Relaxed crystal structures

Sr3PCl3 (Pm-3m), relaxed in r2SCAN:
{"group": "Pm-3m", "cell": {"a": 6.025}, "sites": [["Sr", "3d", 0.5, 0, 0], ["P", "1a", 0, 0, 0], ["Cl", "3c", 0, 0.5, 0.5]]}

CdPtCl4 (P-42c), relaxed in r2SCAN:
{"group": "P-42c", "cell": {"a": 6.844, "c": 6.794}, "sites": [["Pt", "2e", 0, 0, 0], ["Cd", "2b", 0.5, 0, 0.25], ["Cl", "8n", 0.2908, 0.1729, -0.0026]]}

CdPdCl4 (P-42c), relaxed in r2SCAN:
{"group": "P-42c", "cell": {"a": 6.851, "c": 6.798}, "sites": [["Pd", "2e", 0, 0, 0], ["Cd", "2b", 0.5, 0, 0.25], ["Cl", "8n", 0.2906, 0.1741, 0]]}

Sr5P2Cl4 (P2/m), relaxed in r2SCAN:
{"group": "P2/m", "cell": {"a": 7.645, "b": 4.421, "c": 10.555, "beta": 92.36}, "sites": [["P", "1a", 0, 0, 0], ["P", "1e", 0.5, 0.5, 0], ["Sr", "2m", 0.3461, 0, 0.1486], ["Sr", "2n", 0.8383, 0.5, 0.1465], ["Sr", "1c", 0, 0, 0.5], ["Cl", "2m", 0.7019, 0, 0.3272], ["Cl", "2n", 0.1474, 0.5, 0.3509]]}

Sr4PCl5 (Immm), relaxed in r2SCAN:
{"group": "Immm", "cell": {"a": 4.469, "b": 8.07, "c": 16.901}, "sites": [["Sr", "4g", 0, 0.2546, 0], ["Sr", "4i", 0, 0, 0.3175], ["P", "2c", 0.5, 0.5, 0], ["Cl", "2b", 0, 0.5, 0.5], ["Cl", "8l", 0, 0.2537, 0.1728]]}

Sr2PCl (I41/amd), relaxed in r2SCAN:
{"group": "I4_1/amd", "origin": 1, "cell": {"a": 6.105, "c": 12.774}, "sites": [["P", "4a", 0, 0, 0], ["Cl", "4b", 0, 0, 0.5], ["Sr", "8e", 0, 0, 0.2325]]}

Sr2PCl (C2/m), relaxed in r2SCAN:
{"group": "C2/m", "cell": {"a": 7.701, "b": 13.006, "c": 7.649, "beta": 111.06}, "sites": [["P", "2a", 0, 0, 0], ["P", "4h", 0, 0.1728, 0.5], ["Cl", "2d", 0, 0.5, 0.5], ["Cl", "4g", 0, 0.3402, 0], ["Sr", "4i", 0.2144, 0, 0.7447], ["Sr", "8j", 0.2335, 0.1673, 0.2632]]}
